Relaxed surfaces of BaCaCrF7 (P2/c)

Miller indices refer to the conventional cell with roughly a = 5.5 Å, b = 5.5 Å, c = 20.0 Å, beta = 104.0°. A slab's termination, or an adsorbate's site, needn't be the most stable one. Unless it was free, the lattice is the bulk crystal's, which may come from another functional.

A (001) slab (4 Ba, 4 Ca, 4 Cr and 28 F atoms, net moment 12 μB), relaxed in r2SCAN:
40
Lattice="5.4067 0 0 0 5.4283 0 0 0 32.6784" pbc="T T F"
F 2.256 3.146 7.961
F 5.021 3.892 7.953
F 1.519 0.36 8.069
Ba 4.088 1.298 8.298
Cr 1.147 4.194 9.021
F 0.537 2.704 10.12
F 5.399 5.277 10.212
F 2.547 4.701 10.272
F 3.259 1.978 10.522
Ca 1.51 1.099 11.58
Ca 4.242 3.68 11.582
F 5.227 2.015 12.707
F 0.53 4.721 12.845
F 2.521 2.728 13.015
F 3.081 5.295 12.953
Cr 1.915 4.21 14.071
Ba 4.367 1.31 15.033
F 1.514 0.303 15.138
F 0.818 3.206 15.194
F 3.361 3.885 15.262
F 2.761 1.543 17.416
F 5.304 2.222 17.485
F 4.608 5.125 17.54
Ba 1.755 4.119 17.645
Cr 4.207 1.218 18.608
F 3.041 0.133 19.726
F 3.601 2.701 19.663
F 0.185 0.707 19.833
F 0.895 3.414 19.972
Ca 1.88 1.748 21.096
Ca 4.612 4.33 21.098
F 2.863 3.45 22.157
F 3.575 0.728 22.406
F 0.723 0.152 22.466
F 0.179 2.725 22.558
Cr 4.975 1.234 23.657
Ba 2.034 4.131 24.381
F 4.603 5.068 24.609
F 1.101 1.536 24.726
F 3.866 2.282 24.717

A (111) slab (12 Ba, 12 Ca, 12 Cr and 84 F atoms, net moment 36 μB), relaxed in r2SCAN:
120
Lattice="7.6616 0 0 -0.5353 20.3249 0 0 0 26.2754" pbc="T T F"
F 4.075 15.442 7.931
F 6.854 3.024 8.091
F 5.534 5.545 8.075
F 4.003 3.153 8.163
F 0.3 12.889 8.427
F 3.527 12.948 8.54
F 5.44 0.051 8.573
F 2.583 17.688 8.789
Cr 4.949 14.145 8.909
Cr 5.502 3.945 9.032
F 3.054 7.387 9.019
F 0.368 7.483 9.027
F 1.813 9.959 9.021
F 6.434 15.263 9.041
F 1.627 2.274 9.122
Ba 1.725 4.847 9.128
Ba 1.474 14.994 9.187
Ca 3.586 1.136 9.308
F 1.13 19.991 9.259
Ca 7.341 1.099 9.37
F 5.635 9.94 9.4
Ca -0.13 11.185 9.698
F 0.133 17.429 9.711
Ba 5.14 17.682 9.835
Ca 3.741 11.072 9.869
F 5.673 12.677 9.915
Cr 1.742 8.296 10.046
Ba 5.558 7.283 10.073
F 5.448 2.341 10.177
F 6.867 4.687 10.173
F 4.245 4.777 10.242
Cr 1.637 18.427 10.241
F 4.175 14.813 10.437
F 1.833 12.178 10.717
F 3.247 19.429 10.706
F 6.336 19.703 10.756
F 3.231 9.099 11.03
F 1.675 6.759 11.119
F 0.37 9.247 11.055
F 2.261 16.873 11.185
F 2.996 1.599 11.538
F 0.198 1.767 11.606
F 1.738 4.096 11.578
F 0.39 14.285 11.575
F 4.297 11.447 11.961
F 7.287 11.72 12.043
F 1.015 19.095 11.955
F 6.276 16.465 12.222
Cr 1.208 12.783 12.434
Cr 1.67 2.521 12.571
Ba 5.541 3.581 12.625
F 6.829 6.178 12.55
F 4.217 6.306 12.597
F 5.643 8.608 12.581
Ba 5.368 13.692 12.709
F 5.424 1.009 12.847
F 2.7 13.845 12.763
F 4.866 18.613 12.908
Ca 6.759 20.123 12.885
Ca 3.041 20.088 12.969
Ca 3.673 9.774 13.307
F 1.825 8.528 13.429
Ca -0.046 9.739 13.39
F 1.847 11.249 13.367
F 4.013 16.016 13.513
Ba 1.345 16.17 13.566
F 1.605 0.929 13.694
F 3.031 3.23 13.678
F 0.42 3.359 13.725
Ba 1.707 5.956 13.651
Cr 5.579 7.016 13.704
Cr 5.505 17.079 13.841
F 0.437 13.396 14.054
F 7.088 18.142 14.232
F 5.699 10.767 14.32
F 2.416 18.414 14.314
F 5.51 5.441 14.698
F 7.051 7.769 14.669
F 4.252 7.938 14.737
F 6.323 15.577 14.701
F 4.452 12.989 15.091
F 6.879 0.29 15.221
F 4.017 0.438 15.245
F 5.574 2.778 15.157
F 0.377 10.159 15.519
F 3.467 10.432 15.569
F 4.88 17.684 15.558
F 2.538 15.048 15.838
F 3.004 4.759 16.034
Cr 5.077 11.435 16.034
F 0.382 4.85 16.103
F 1.801 7.196 16.098
Cr 5.506 1.241 16.229
Ba 1.691 2.254 16.203
Ba 1.574 12.18 16.44
F 1.04 17.185 16.361
Ca 2.972 18.79 16.406
F 6.58 12.432 16.564
Ca 6.843 18.677 16.578
Ca -0.093 8.437 16.905
F 1.078 19.922 16.875
Ca 3.662 8.401 16.967
F 5.583 9.871 17.016
Ba 5.523 4.69 17.148
Ba 5.24 14.867 17.088
F 6.881 2.053 17.248
Cr 1.747 5.591 17.243
F 5.622 7.263 17.154
F 0.279 14.599 17.234
F 4.195 2.149 17.256
F 4.9 19.902 17.254
Cr 1.764 15.717 17.366
F 4.13 12.173 17.486
F 1.809 9.486 17.702
F 3.187 16.914 17.735
F 6.413 16.973 17.849
F 3.246 6.384 18.113
F 1.715 3.992 18.201
F 0.395 6.513 18.184
F 2.639 14.42 18.345
